Relaxed structures from a DFT study of an O vacancy near the interface of SiO2 on 4H-SiC(11-20)

They can include metastable forms and reference structures, such as a clean host or a free molecule. Learned potentials proposed many of the starting structures, and made any amorphous part.

A periodic cell (C160H8O113Si212, charge +2), relaxed in HSE06:
493
Lattice="10.6618 10.0772 0 -10.6618 10.0772 0 0.455 0.5969 26.1351" pbc="T T T"
C 8.101 12.204 0.54
C -4.259 9.523 0.645
C 6.408 9.559 0.627
Si -7.86 10.215 0.63
Si 2.796 10.207 0.637
C -7.834 12.143 0.593
C -2.5 12.12 0.645
C 2.758 12.132 0.552
Si 4.544 5.196 0.728
C -6.121 7.066 0.668
C 4.557 7.079 0.667
Si -4.335 7.61 0.667
Si 6.335 7.679 0.705
Si 8.117 10.303 0.728
C -4.326 14.657 0.725
Si 4.572 15.26 0.739
Si -0.795 15.418 0.748
C -0.639 17.279 0.715
Si 1.018 2.626 0.772
C 0.938 4.522 0.783
C -4.327 4.601 0.833
Si -0.738 5.341 0.805
C -0.595 7.211 0.771
C -9.586 9.501 0.754
C 1.075 9.507 0.771
Si -2.547 10.178 0.847
Si 0.981 12.726 0.756
Si 6.328 12.81 0.778
C 0.89 14.601 0.751
Si 1.188 7.657 0.916
Si 1.159 17.733 0.882
Si -4.137 12.88 0.952
Si -1.646 2.728 2.15
Si 0.125 0.165 2.229
C 3.691 4.547 2.246
C -3.393 7.112 2.225
C 7.26 7.103 2.231
C -6.989 9.611 2.204
C 3.672 9.615 2.203
C 9.012 9.652 2.232
Si -5.216 10.194 2.182
Si 5.443 10.239 2.17
C -5.187 12.102 2.186
Si -6.978 12.748 2.177
Si 3.669 12.74 2.19
C 3.661 14.619 2.237
Si -1.618 17.846 2.231
C 0.117 2.049 2.262
C -1.634 4.619 2.283
Si -3.414 5.222 2.322
Si 1.908 5.153 2.298
Si -6.952 7.7 2.256
Si -1.604 7.734 2.272
Si 3.723 7.71 2.265
C -1.624 9.619 2.307
Si 0.14 10.216 2.261
C 0.123 12.111 2.252
C 5.435 12.122 2.253
Si -1.604 12.802 2.267
C -1.644 14.686 2.267
Si 1.891 15.234 2.285
Si -3.408 15.308 2.307
C 1.993 7.023 2.391
C 1.969 17.1 2.365
C -4.308 9.612 3.738
C 6.354 9.615 3.722
C -7.857 12.131 3.732
C 2.787 12.127 3.741
C 8.123 12.161 3.718
Si 1.012 2.671 3.795
C -4.321 4.571 3.816
C 1.021 4.552 3.822
Si -0.749 5.199 3.824
Si 4.571 5.2 3.793
C -6.057 7.092 3.774
C -0.738 7.096 3.807
C 4.614 7.095 3.783
Si -4.287 7.72 3.776
Si 1.041 7.705 3.845
Si 6.375 7.732 3.783
C -9.635 9.604 3.763
C 1.035 9.598 3.785
Si -7.865 10.237 3.757
Si -2.535 10.247 3.813
Si 2.804 10.235 3.765
Si 8.125 10.269 3.764
C -2.53 12.148 3.762
Si -4.3 12.763 3.807
Si 1.021 12.752 3.808
Si 6.339 12.759 3.785
C -4.315 14.643 3.792
C 1.006 14.629 3.811
Si -0.752 15.297 3.815
Si 4.568 15.269 3.787
C -0.751 17.19 3.777
Si 1.032 17.793 3.825
Si 0.131 0.163 5.312
C 0.128 2.053 5.32
Si -1.65 2.686 5.295
C -1.646 4.572 5.336
C 3.689 4.568 5.318
Si -3.423 5.201 5.343
Si 1.913 5.196 5.349
C -3.409 7.099 5.312
C 7.254 7.101 5.311
Si -6.966 7.716 5.313
Si -1.636 7.72 5.337
Si 3.7 7.719 5.322
C -6.977 9.607 5.293
C -1.645 9.613 5.327
C 3.691 9.608 5.297
C 9.011 9.622 5.297
Si -5.206 10.232 5.298
Si 0.135 10.235 5.329
Si 5.465 10.241 5.291
C -5.205 12.129 5.3
C 0.126 12.128 5.323
C 5.46 12.133 5.313
Si -6.985 12.758 5.295
Si -1.641 12.769 5.331
Si 3.684 12.756 5.3
C 3.681 14.645 5.315
C -1.646 14.654 5.327
Si -3.419 15.286 5.339
Si 1.91 15.276 5.341
C 1.918 17.17 5.342
Si -1.639 17.811 5.32
C 1.927 7.091 5.359
C -6.078 7.096 6.838
C 4.588 7.096 6.844
Si -4.304 7.721 6.85
C -9.643 9.612 6.846
C -4.312 9.613 6.833
C 6.352 9.612 6.829
Si -7.867 10.24 6.841
Si 2.799 10.24 6.845
Si 8.127 10.247 6.844
C -7.868 12.134 6.827
C -2.539 12.138 6.846
C 2.793 12.134 6.83
C 8.124 12.139 6.834
C -0.748 17.181 6.848
Si 1.015 2.681 6.864
C -4.311 4.572 6.865
C 1.023 4.569 6.872
Si -0.752 5.202 6.87
Si 4.578 5.203 6.86
C -0.745 7.098 6.861
Si 1.03 7.72 6.882
Si 6.359 7.726 6.851
C 1.023 9.61 6.857
Si -2.536 10.243 6.862
Si -4.313 12.762 6.858
Si 1.02 12.76 6.87
Si 6.348 12.76 6.858
C -4.309 14.649 6.856
C 1.02 14.647 6.866
Si -0.751 15.287 6.866
Si 4.577 15.279 6.858
Si 1.028 17.801 6.871
C 0.125 2.062 8.399
Si -1.65 2.687 8.385
C -1.642 4.574 8.391
C 3.69 4.571 8.387
Si -3.416 5.205 8.399
Si 1.916 5.204 8.409
C -3.411 7.101 8.377
C 1.922 7.099 8.402
C 7.252 7.101 8.377
Si -6.968 7.721 8.377
Si -1.637 7.724 8.396
Si 3.696 7.722 8.382
C -6.979 9.61 8.372
C -1.647 9.614 8.386
C 3.686 9.61 8.375
C 9.013 9.616 8.375
Si -5.205 10.242 8.38
Si 0.128 10.246 8.399
Si 5.46 10.244 8.378
C -5.206 12.137 8.382
C 0.125 12.139 8.402
C 5.457 12.137 8.388
Si -6.984 12.76 8.375
Si -1.649 12.766 8.394
Si 3.681 12.76 8.377
C 3.688 14.648 8.386
C -1.641 14.653 8.387
Si -3.415 15.285 8.396
Si 1.915 15.282 8.405
C 1.919 17.177 8.394
Si -1.637 17.806 8.388
Si 0.127 20.324 8.391
Si 1.012 2.688 9.948
C -4.303 4.575 9.93
C 1.029 4.575 9.94
Si -0.745 5.207 9.924
Si 4.585 5.203 9.928
C -6.07 7.096 9.894
C -0.737 7.102 9.919
C 4.593 7.096 9.898
Si -4.296 7.726 9.915
Si 1.033 7.728 9.936
Si 6.366 7.727 9.915
C -9.65 9.62 9.925
C -4.317 9.616 9.912
C 1.014 9.62 9.93
C 6.346 9.616 9.911
Si -7.873 10.241 9.915
Si -2.541 10.246 9.922
Si 2.791 10.241 9.918
Si 8.122 10.247 9.916
C -7.876 12.134 9.896
C -2.545 12.141 9.919
C 2.786 12.134 9.898
C 8.118 12.141 9.917
Si -4.319 12.764 9.934
Si 6.343 12.763 9.936
C -4.302 14.652 9.927
C 1.028 14.653 9.938
Si -0.745 15.287 9.922
Si 4.584 15.28 9.926
C -0.738 17.181 9.914
Si 1.032 17.806 9.93
Si 1.013 12.766 9.951
C -3.38 7.105 11.436
C 7.282 7.105 11.436
Si -6.957 7.713 11.425
Si 3.705 7.713 11.429
C -6.984 9.603 11.445
C -1.654 9.622 11.448
C 3.678 9.604 11.45
C 9.007 9.623 11.445
Si -5.222 10.252 11.449
Si 5.441 10.253 11.449
Si -6.995 12.758 11.429
Si 3.667 12.758 11.431
C -1.629 14.657 11.447
C 0.109 2.081 11.502
Si -1.661 2.691 11.457
C -1.628 4.579 11.45
C 3.696 4.563 11.457
Si -3.405 5.208 11.462
Si 1.93 5.211 11.477
C 1.931 7.104 11.458
Si -1.61 7.735 11.458
Si 0.119 10.259 11.473
C -5.22 12.144 11.468
C 5.442 12.144 11.473
C 0.109 12.159 11.506
Si -1.661 12.77 11.457
C 3.695 14.64 11.455
Si -3.405 15.286 11.462
Si 1.93 15.288 11.475
C 1.931 17.181 11.453
Si -1.611 17.814 11.455
Si 0.119 20.336 11.469
C -6.01 7.038 12.891
C 4.651 7.037 12.895
Si -4.277 7.742 12.947
Si 6.384 7.743 12.948
C -7.929 12.114 12.903
C 2.731 12.115 12.906
C -4.284 4.573 13.011
C 1.082 4.624 13.045
Si -0.71 5.234 12.964
Si 4.597 5.16 13.004
C -0.705 7.116 12.996
Si 1.075 7.747 13.01
C -4.357 9.632 12.976
C 0.998 9.623 13.002
C 6.304 9.633 12.977
Si -7.896 10.235 12.979
Si -2.58 10.229 12.979
Si 2.764 10.236 12.984
Si 8.082 10.229 12.978
C -2.582 12.126 12.977
C 8.082 12.126 12.984
Si -4.334 12.767 13.026
Si 6.329 12.767 13.029
C -4.285 14.65 13.012
C 1.08 14.703 13.043
Si 4.598 15.239 12.999
Si -0.711 15.313 12.962
C -0.705 17.194 12.992
Si 1.076 17.824 13.005
C 1 19.7 12.998
Si 1.016 2.726 13.053
Si 1.015 12.805 13.059
Si -1.685 2.735 14.428
Si -6.798 7.688 14.389
Si 3.861 7.69 14.393
Si -7.094 12.675 14.426
Si 3.567 12.679 14.427
Si -1.69 12.816 14.418
C -1.625 4.616 14.468
Si -3.374 5.308 14.487
C -3.399 7.168 14.494
C 2.079 7.214 14.53
C 7.262 7.167 14.493
Si -1.64 7.707 14.518
C -6.944 9.53 14.471
C 3.714 9.531 14.478
C -1.676 9.562 14.457
C 8.988 9.561 14.455
Si 0.031 10.223 14.501
Si 10.696 10.222 14.499
C -1.628 14.694 14.464
Si -3.38 15.384 14.491
C 2.079 17.292 14.524
Si -1.639 17.782 14.517
C 0.061 2.043 14.576
C 3.724 4.5 14.588
Si 1.994 5.333 14.594
Si -5.216 10.228 14.563
Si 5.442 10.232 14.564
C -5.306 12.123 14.55
C 0.052 12.12 14.583
C 5.354 12.128 14.554
C 3.724 14.582 14.581
Si 1.992 15.412 14.592
H -2.17 9.939 15.36
H 8.495 9.939 15.358
H -7.784 12.159 15.623
H 2.872 12.168 15.625
O -5.899 7.279 15.726
O 4.763 7.282 15.729
O -4.227 5.018 15.848
O 0.961 5.072 15.819
O -0.963 6.93 15.841
O -7.602 9.496 15.775
O -4.461 9.479 15.817
O 3.057 9.491 15.784
O 6.202 9.484 15.814
O -5.18 12.768 15.845
O 5.477 12.778 15.849
O 0.96 15.142 15.817
O -0.961 17.003 15.838
O 0.561 19.547 15.849
Si -0.645 5.324 15.902
O 0.559 9.474 15.851
O -2.23 12.428 15.932
O -4.235 15.094 15.853
Si -0.646 15.396 15.9
Si 1.792 18.503 15.944
O 0.342 2.45 15.956
Si -4.365 7.837 15.965
Si 6.296 7.842 15.958
Si 1.784 8.423 15.953
O 8.461 12.422 15.951
O 0.314 12.517 15.973
Si -5.669 14.351 15.985
Si 4.994 14.365 15.974
Si -0.965 2.82 16.915
Si -1.006 12.893 16.912
O -1.058 4.434 17.203
O -1.068 14.508 17.201
O 1.703 17.725 17.346
O 4.375 4.557 17.44
O -3.722 7.528 17.43
O 6.944 7.542 17.42
O 1.664 7.649 17.355
O 4.379 14.691 17.42
O -0.942 2.079 18.314
O -1.059 12.144 18.307
Si -3.491 8.154 18.917
Si 7.168 8.197 18.893
Si 1.749 17.924 18.939
Si 1.73 7.824 18.953
O -2.046 8.899 18.994
O 8.608 8.95 18.962
Si -6.077 14.362 19.006
Si 4.586 14.36 18.973
O 5.844 9.107 19.14
O 3.315 8.024 19.237
O -4.795 9.091 19.163
O -7.335 8.061 19.254
O 4.169 12.842 19.254
O 0.641 19.046 19.32
O 0.639 8.959 19.366
O -6.454 12.855 19.379
O -4.525 14.54 19.406
O 6.131 14.498 19.396
O 3.636 10.422 19.619
O -6.957 10.442 19.739
O 1.379 6.514 19.846
Si 4.396 9.045 19.848
O 1.4 16.611 19.829
Si -1.313 2.16 19.875
O 3.669 5.264 19.876
Si -6.232 9.043 19.891
Si -1.383 12.227 19.876
O 3.68 15.321 19.877
Si -0.818 9.255 20.006
Si -0.809 19.348 19.971
O 7.218 7.16 20.123
O 7.802 12.598 20.105
O -3.457 7.116 20.151
Si 3.357 11.857 20.202
O 1.789 12.23 20.152
O -2.913 12.606 20.186
O 1.846 2.119 20.306
Si -7.246 11.866 20.347
O -0.982 10.793 20.455
O 9.718 10.796 20.452
O -0.488 13.335 20.638
Si 6.912 13.821 20.641
O -0.445 3.247 20.686
Si -3.759 13.885 20.669
Si 2.443 5.74 20.798
Si 2.456 15.832 20.777
Si 0.996 13.149 21.195
Si 1.014 3.048 21.319
O -2.882 4.9 21.342
O -2.863 15.039 21.341
O -0.907 8.485 21.419
O -6.005 8.659 21.445
O 4.601 8.704 21.416
O 1.672 14.587 21.449
O -0.897 18.55 21.368
O 1.7 4.494 21.491
Si -3.459 6.38 21.585
Si -3.457 16.521 21.56
O 3.751 11.898 21.768
O 5.873 13.324 21.756
O -4.806 13.497 21.825
O -6.798 11.9 21.908
O 3.048 6.652 21.997
O 3.057 16.709 22
O 5.691 6.429 22.144
O -4.97 6.363 22.18
Si -6.216 7.371 22.391
Si 4.426 7.413 22.368
Si 5.036 12.296 22.642
O -2.53 7.046 22.73
Si -5.524 12.405 22.741
O 1.022 12.449 22.688
O -2.535 17.177 22.71
O 0.998 2.321 22.78
Si -1.633 8.374 22.84
Si -1.636 18.507 22.788
O 5.912 11.01 23.007
O -4.482 11.232 23.048
O 8.036 9.647 23.134
O -2.605 9.598 23.244
O -6.245 7.874 23.925
O 4.411 7.897 23.912
Si 7.207 10.767 23.941
O -0.497 8.281 23.999
Si -3.288 10.815 24.031
O 8.081 12.131 23.964
O 4.543 12.979 24.017
Si 0.919 13.365 23.984
O -0.589 13.984 23.998
O -0.512 18.39 23.956
O -0.602 3.79 24.09
O -2.222 12.075 24.136
Si 0.867 3.126 24.166
O -5.955 13.027 24.172
H -3.391 15.368 24.176
O 2.266 3.971 24.333
O 2.267 14.108 24.374
O -3.061 4.572 24.46
Si -2.004 3.322 24.773
Si 3.649 3.662 25.149
Si -1.268 12.945 25.09
Si 3.695 13.72 25.136
Si -6.705 8.332 25.386
Si 3.963 8.347 25.38
Si -0.336 8.95 25.445
O 6.487 10.484 25.401
Si -2.941 16.005 25.41
Si -0.368 19.071 25.401
Si -2.893 5.798 25.527
O -3.22 7.417 25.479
O 7.504 7.542 25.533
O -6.762 9.972 25.502
O 3.869 9.982 25.497
O 9.149 10.128 25.545
O -4.101 10.677 25.476
O 0.494 12.625 25.513
O 0.969 20.024 25.547
O 0.777 2.442 25.636
O 4.287 5.109 25.558
O 0.952 9.984 25.567
O -1.505 10.076 25.629
O 4.333 15.15 25.555
O -1.286 5.664 25.707
O 2.473 7.751 25.72
H 6.006 12.979 25.744
O -1.375 15.626 25.666
O 2.466 17.809 25.705
H 1.911 5.52 26.044
H 1.888 15.597 26.028

A periodic cell (C160H8O113Si212, charge +1, net moment 1 μB), relaxed in HSE06:
493
Lattice="10.6618 10.0772 0 -10.6618 10.0772 0 0.455 0.5969 26.1351" pbc="T T T"
C 8.1 12.203 0.545
C -4.258 9.517 0.646
C 6.407 9.56 0.636
Si -7.861 10.22 0.633
Si 2.792 10.208 0.641
C -7.833 12.144 0.596
C 2.758 12.134 0.559
Si 4.57 5.192 0.729
C -6.12 7.067 0.67
C 4.557 7.084 0.673
Si -4.331 7.612 0.677
Si 6.339 7.676 0.715
Si 8.116 10.302 0.734
C -2.489 12.121 0.662
Si -4.278 12.808 0.718
Si 4.571 15.262 0.743
C -0.639 17.28 0.723
Si 1.025 2.627 0.779
C 0.939 4.523 0.791
C -4.328 4.599 0.84
Si -0.735 5.339 0.812
C -0.596 7.206 0.775
C -9.587 9.502 0.757
C 1.072 9.506 0.776
Si -2.549 10.198 0.84
Si 0.974 12.722 0.767
Si 6.327 12.809 0.785
C 0.885 14.6 0.754
C -4.316 14.683 0.76
Si -0.807 15.414 0.752
Si 1.187 7.657 0.921
Si 1.157 17.733 0.885
Si 0.126 0.165 2.232
Si -1.643 2.727 2.153
C 3.692 4.547 2.246
C -3.392 7.105 2.233
C 7.265 7.108 2.244
C -6.992 9.609 2.205
C 3.67 9.616 2.208
C 9.014 9.655 2.236
Si -5.221 10.221 2.176
Si 5.441 10.239 2.176
C -5.179 12.113 2.211
Si -6.955 12.74 2.181
Si 3.667 12.74 2.194
Si -1.634 12.795 2.237
C 3.659 14.62 2.24
Si -1.622 17.844 2.237
C 0.118 2.049 2.268
C -1.635 4.617 2.289
Si -3.413 5.22 2.328
Si 1.917 5.151 2.301
Si -6.954 7.704 2.256
Si -1.606 7.738 2.273
Si 3.724 7.708 2.266
C -1.63 9.617 2.305
Si 0.133 10.223 2.263
C 0.118 12.114 2.264
C 5.434 12.122 2.26
C -1.648 14.685 2.268
Si 1.886 15.233 2.285
Si -3.423 15.295 2.292
C 1.993 7.023 2.395
C 1.968 17.099 2.368
C -4.311 9.612 3.736
C 6.352 9.617 3.729
C -7.859 12.131 3.736
C 2.786 12.128 3.747
C 8.123 12.161 3.723
Si 1.017 2.671 3.798
C -4.322 4.569 3.821
C 1.022 4.552 3.826
Si -0.746 5.199 3.826
Si 4.577 5.195 3.789
C -6.057 7.091 3.776
C -0.738 7.096 3.809
C 4.614 7.095 3.786
Si -4.288 7.725 3.776
Si 1.04 7.706 3.846
Si 6.379 7.731 3.783
C -9.635 9.604 3.767
C 1.032 9.598 3.787
Si -7.864 10.239 3.756
Si 2.801 10.236 3.766
Si -2.539 10.255 3.808
Si 8.124 10.268 3.766
C -2.532 12.149 3.762
Si -4.312 12.756 3.773
Si 1.015 12.751 3.806
Si 6.339 12.758 3.789
C -4.315 14.643 3.799
C 1.005 14.63 3.814
Si -0.76 15.291 3.807
Si 4.566 15.27 3.787
C -0.75 17.188 3.781
Si 1.031 17.792 3.826
Si 0.131 0.163 5.311
C 0.127 2.053 5.324
Si -1.649 2.686 5.296
C -1.647 4.572 5.339
C 3.689 4.568 5.32
Si -3.423 5.202 5.344
Si 1.916 5.195 5.348
C -3.41 7.099 5.314
C 7.254 7.1 5.316
Si -6.966 7.718 5.312
Si -1.637 7.722 5.335
Si 3.702 7.718 5.319
C -6.976 9.607 5.294
C -1.647 9.613 5.326
C 3.69 9.608 5.3
C 9.011 9.621 5.301
Si -5.204 10.24 5.293
Si 0.132 10.237 5.328
Si 5.463 10.241 5.292
C -5.2 12.133 5.305
C 0.124 12.128 5.327
C 5.459 12.133 5.318
Si -6.978 12.756 5.293
Si -1.647 12.767 5.319
Si 3.683 12.756 5.3
C 3.681 14.645 5.318
C -1.647 14.653 5.329
Si -3.422 15.281 5.332
Si 1.908 15.276 5.339
C 1.919 17.17 5.345
Si -1.64 17.808 5.319
C 1.927 7.091 5.361
C -6.078 7.096 6.84
C 4.588 7.096 6.846
Si -4.304 7.723 6.848
Si 6.36 7.724 6.85
C -9.643 9.612 6.848
C -4.313 9.613 6.834
C 6.351 9.612 6.832
Si -7.866 10.241 6.838
Si 2.798 10.24 6.844
Si 8.126 10.246 6.843
C -7.868 12.135 6.829
C -2.539 12.139 6.848
C 2.792 12.134 6.834
C 8.124 12.139 6.837
Si 1.016 2.681 6.864
C -4.312 4.572 6.868
C 1.023 4.569 6.874
Si -0.751 5.203 6.869
Si 4.58 5.202 6.857
C -0.745 7.098 6.863
Si 1.03 7.721 6.88
C 1.022 9.61 6.858
Si -2.537 10.245 6.858
Si -4.315 12.761 6.852
Si 1.017 12.76 6.867
Si 6.347 12.76 6.858
C -4.309 14.649 6.86
C 1.02 14.647 6.868
Si -0.753 15.286 6.862
Si 4.577 15.279 6.856
C -0.747 17.18 6.85
Si 1.028 17.801 6.869
C 0.125 2.062 8.402
Si -1.65 2.686 8.385
C -1.642 4.574 8.393
C 3.69 4.571 8.389
Si -3.416 5.205 8.398
Si 1.916 5.203 8.407
C -3.411 7.101 8.379
C 1.922 7.099 8.403
C 7.252 7.101 8.379
Si -6.967 7.722 8.375
Si -1.637 7.725 8.394
Si 3.697 7.721 8.38
C -6.979 9.61 8.373
C -1.648 9.614 8.387
C 3.685 9.61 8.377
C 9.014 9.616 8.377
Si -5.204 10.243 8.377
Si 0.128 10.246 8.397
Si 5.46 10.243 8.377
C -5.205 12.138 8.386
C 0.124 12.14 8.404
C 5.457 12.137 8.391
Si -6.982 12.76 8.373
Si -1.65 12.766 8.39
Si 3.68 12.76 8.376
C 3.688 14.648 8.388
C -1.641 14.653 8.388
Si -3.416 15.283 8.394
Si 1.915 15.282 8.403
C 1.92 17.177 8.395
Si -1.637 17.805 8.387
Si 0.127 20.323 8.389
Si 1.012 2.687 9.947
C -4.303 4.574 9.931
C 1.029 4.575 9.941
Si -0.745 5.207 9.923
Si 4.585 5.202 9.925
C -6.069 7.096 9.895
C -0.737 7.101 9.92
C 4.594 7.096 9.899
Si -4.296 7.726 9.913
Si 1.033 7.728 9.934
Si 6.367 7.726 9.913
C -9.649 9.62 9.926
C -4.317 9.616 9.913
C 1.013 9.62 9.931
C 6.346 9.616 9.913
Si -7.872 10.241 9.913
Si -2.541 10.246 9.92
Si 2.79 10.241 9.917
Si 8.122 10.246 9.915
C -7.876 12.133 9.897
C -2.544 12.141 9.921
C 2.786 12.133 9.9
C 8.118 12.14 9.919
Si -4.319 12.763 9.932
Si 6.343 12.763 9.935
C -4.302 14.652 9.928
C 1.028 14.653 9.939
Si -0.745 15.286 9.919
Si 4.584 15.28 9.925
C -0.738 17.18 9.915
Si 1.033 17.806 9.929
Si 1.013 12.766 9.95
C -3.379 7.105 11.437
C 7.282 7.105 11.437
Si -6.956 7.713 11.424
Si 3.706 7.713 11.427
C -6.984 9.603 11.446
C -1.654 9.622 11.449
C 9.007 9.622 11.446
Si -5.221 10.252 11.448
Si 5.442 10.252 11.448
Si -6.995 12.758 11.428
Si 3.667 12.758 11.431
C -1.628 14.657 11.448
C 0.11 2.08 11.504
Si -1.66 2.691 11.457
C -1.628 4.578 11.451
C 3.697 4.562 11.457
Si -3.404 5.208 11.461
Si 1.931 5.21 11.475
C 1.932 7.104 11.458
Si -1.61 7.735 11.456
C 3.678 9.603 11.45
Si 0.12 10.259 11.472
C -5.22 12.144 11.471
C 5.442 12.144 11.474
C 0.109 12.158 11.507
Si -1.661 12.769 11.456
C 3.696 14.639 11.456
Si -3.405 15.285 11.46
Si 1.93 15.288 11.474
C 1.931 17.181 11.454
Si -1.61 17.813 11.454
Si 0.12 20.336 11.468
C -6.009 7.037 12.892
C 4.652 7.037 12.895
Si -4.276 7.742 12.946
Si 6.385 7.742 12.947
C -7.928 12.113 12.904
C 2.732 12.114 12.907
C -4.283 4.572 13.012
C 1.083 4.623 13.044
Si -0.71 5.233 12.963
Si 4.598 5.16 13.001
C -0.704 7.115 12.995
Si 1.076 7.746 13.008
C -4.356 9.632 12.976
C 0.999 9.623 13.003
C 6.304 9.632 12.977
Si -7.895 10.234 12.979
Si -2.579 10.229 12.978
Si 2.764 10.235 12.983
Si 8.083 10.229 12.978
C -2.581 12.126 12.979
C 8.082 12.126 12.986
Si -4.334 12.766 13.026
Si 6.329 12.767 13.029
C -4.284 14.649 13.012
C 1.081 14.702 13.044
Si 4.599 15.238 12.999
Si -0.711 15.312 12.961
C -0.704 17.193 12.993
Si 1.077 17.824 13.005
C 1 19.699 12.999
Si 1.017 2.725 13.053
Si 1.015 12.804 13.059
Si -1.684 2.735 14.43
Si -6.797 7.688 14.389
Si 3.862 7.689 14.391
Si -7.093 12.675 14.425
Si 3.567 12.678 14.427
Si -1.69 12.815 14.42
C -1.624 4.615 14.468
Si -3.374 5.307 14.486
C -3.398 7.167 14.492
C 2.079 7.213 14.528
C 7.263 7.167 14.493
Si -1.639 7.706 14.516
C -6.943 9.53 14.472
C 3.714 9.531 14.477
C -1.675 9.562 14.457
C 8.989 9.56 14.456
Si 0.032 10.222 14.501
Si 10.697 10.222 14.498
C -1.627 14.694 14.465
Si -3.379 15.384 14.489
C 2.081 17.291 14.525
Si -1.638 17.782 14.516
C 0.062 2.043 14.577
C 3.725 4.5 14.585
Si 1.995 5.332 14.591
Si -5.215 10.227 14.563
Si 5.442 10.231 14.563
C -5.305 12.123 14.552
C 0.053 12.12 14.585
C 5.354 12.127 14.554
C 3.725 14.581 14.582
Si 1.993 15.411 14.591
H -2.169 9.937 15.36
H 8.496 9.938 15.359
H -7.783 12.162 15.624
H 2.874 12.168 15.626
O -5.896 7.279 15.727
O 4.763 7.281 15.727
O -4.227 5.016 15.847
O 0.962 5.071 15.817
O -0.962 6.93 15.839
O -7.602 9.495 15.777
O -4.459 9.477 15.818
O 3.057 9.489 15.784
O 6.201 9.483 15.815
O -5.181 12.77 15.847
O 5.478 12.776 15.849
O 0.96 15.141 15.817
O -0.96 17.003 15.839
O 0.562 19.548 15.848
Si -0.644 5.324 15.9
O 0.56 9.472 15.851
O -2.228 12.428 15.934
O -4.233 15.093 15.851
Si -0.646 15.395 15.899
Si 1.792 18.502 15.945
O 0.344 2.449 15.958
Si -4.361 7.835 15.964
Si 6.297 7.841 15.958
Si 1.785 8.42 15.951
O 8.465 12.422 15.955
O 0.315 12.516 15.976
Si -5.669 14.354 15.982
Si 4.995 14.363 15.975
Si -0.961 2.821 16.918
Si -1.005 12.893 16.915
O -1.055 4.436 17.202
O -1.067 14.508 17.201
O 1.697 17.724 17.346
O 4.372 4.571 17.431
O -3.71 7.521 17.424
O 6.941 7.539 17.42
O 1.666 7.64 17.35
O 4.382 14.686 17.421
O -0.935 2.086 18.319
O -1.056 12.146 18.311
Si 1.735 7.814 18.948
Si -3.48 8.142 18.914
Si 7.165 8.184 18.899
Si 1.743 17.922 18.94
O -2.04 8.895 18.993
O 8.607 8.933 18.97
Si -6.078 14.371 18.998
Si 4.583 14.361 18.978
O 5.847 9.101 19.147
O 3.316 8.035 19.226
O -4.789 9.067 19.157
O -7.342 8.058 19.253
O 4.156 12.849 19.265
O 0.636 19.045 19.322
O 0.642 8.945 19.361
O -6.535 12.887 19.364
O -4.516 14.49 19.377
O 6.129 14.494 19.4
O 3.65 10.428 19.626
O -6.927 10.449 19.664
O 1.396 6.499 19.839
O 1.394 16.608 19.827
Si -1.309 2.162 19.882
O 3.722 5.317 19.872
Si -6.231 9.042 19.876
Si 4.398 9.044 19.854
Si -1.374 12.22 19.884
O 3.682 15.335 19.871
Si -0.811 9.245 20.008
Si -0.814 19.342 19.98
O -3.439 7.102 20.144
O 7.207 7.136 20.118
O 7.806 12.604 20.104
Si 3.355 11.857 20.217
O 1.785 12.22 20.168
O -2.907 12.584 20.196
O 1.817 2.044 20.318
Si -7.263 11.842 20.321
O 9.705 10.791 20.45
O -0.965 10.784 20.452
O -0.485 13.332 20.644
Si 6.909 13.818 20.647
O -0.436 3.24 20.699
Si -3.767 13.861 20.664
Si 2.469 5.734 20.79
Si 2.455 15.835 20.776
Si 0.997 13.147 21.211
Si 1.027 3.021 21.323
O -2.883 15.021 21.339
O 1.754 4.452 21.445
O -2.889 4.896 21.352
O -0.898 8.47 21.416
O -6.024 8.677 21.437
O 4.593 8.696 21.42
O 1.678 14.586 21.442
O -0.894 18.551 21.378
Si -3.457 6.381 21.587
Si -3.466 16.506 21.563
O 3.749 11.896 21.781
O 5.868 13.317 21.757
O -4.838 13.473 21.792
O -6.793 11.839 21.87
O 3.041 6.645 22.004
O 3.055 16.718 21.994
O 5.683 6.424 22.148
O -4.973 6.385 22.167
Si -6.222 7.388 22.388
Si 4.42 7.408 22.379
O -2.524 7.042 22.729
Si 5.035 12.294 22.656
Si -5.543 12.379 22.722
O 1.02 12.454 22.701
O -2.535 17.17 22.698
O 1.013 2.327 22.796
Si -1.628 8.371 22.84
Si -1.641 18.501 22.797
O 5.912 11.009 23.016
O -4.485 11.225 23.042
O 8.03 9.642 23.137
O -2.601 9.596 23.216
O -6.251 7.883 23.922
O 4.404 7.9 23.917
O -0.494 8.276 24
Si -3.294 10.798 24.028
Si 7.207 10.763 23.953
O 8.078 12.13 23.967
O 4.544 12.985 24.025
Si 0.909 13.354 24.012
O -0.601 13.963 24.024
O -0.517 18.389 23.962
O -0.607 3.785 24.089
O -2.221 12.048 24.133
O -6.029 13.013 24.115
Si 0.869 3.135 24.181
H -3.404 15.377 24.2
O 2.251 3.996 24.356
O 2.264 14.107 24.372
O -3.061 4.571 24.467
Si -2.005 3.32 24.781
Si -1.293 12.923 25.113
Si 3.686 13.723 25.144
Si 3.654 3.664 25.152
Si -6.705 8.337 25.39
Si 3.965 8.347 25.391
O 6.485 10.487 25.41
O -4.113 10.587 25.447
Si -2.959 16.005 25.443
Si -0.375 19.067 25.411
Si -2.892 5.796 25.537
O -3.218 7.414 25.487
O 7.509 7.557 25.536
Si -0.34 8.945 25.451
O -6.771 9.974 25.502
O 3.866 9.984 25.499
O 9.144 10.13 25.547
O 0.513 12.611 25.527
O 0.771 2.445 25.647
O 4.296 5.108 25.557
O 0.949 9.978 25.571
O -1.513 10.058 25.632
O 4.331 15.152 25.558
O 0.962 20.023 25.551
O -1.285 5.655 25.715
O 2.473 7.752 25.724
O -1.378 15.647 25.662
O 2.468 17.809 25.708
H 6.005 12.978 25.752
H 1.883 15.594 26.03
H 1.914 5.52 26.054
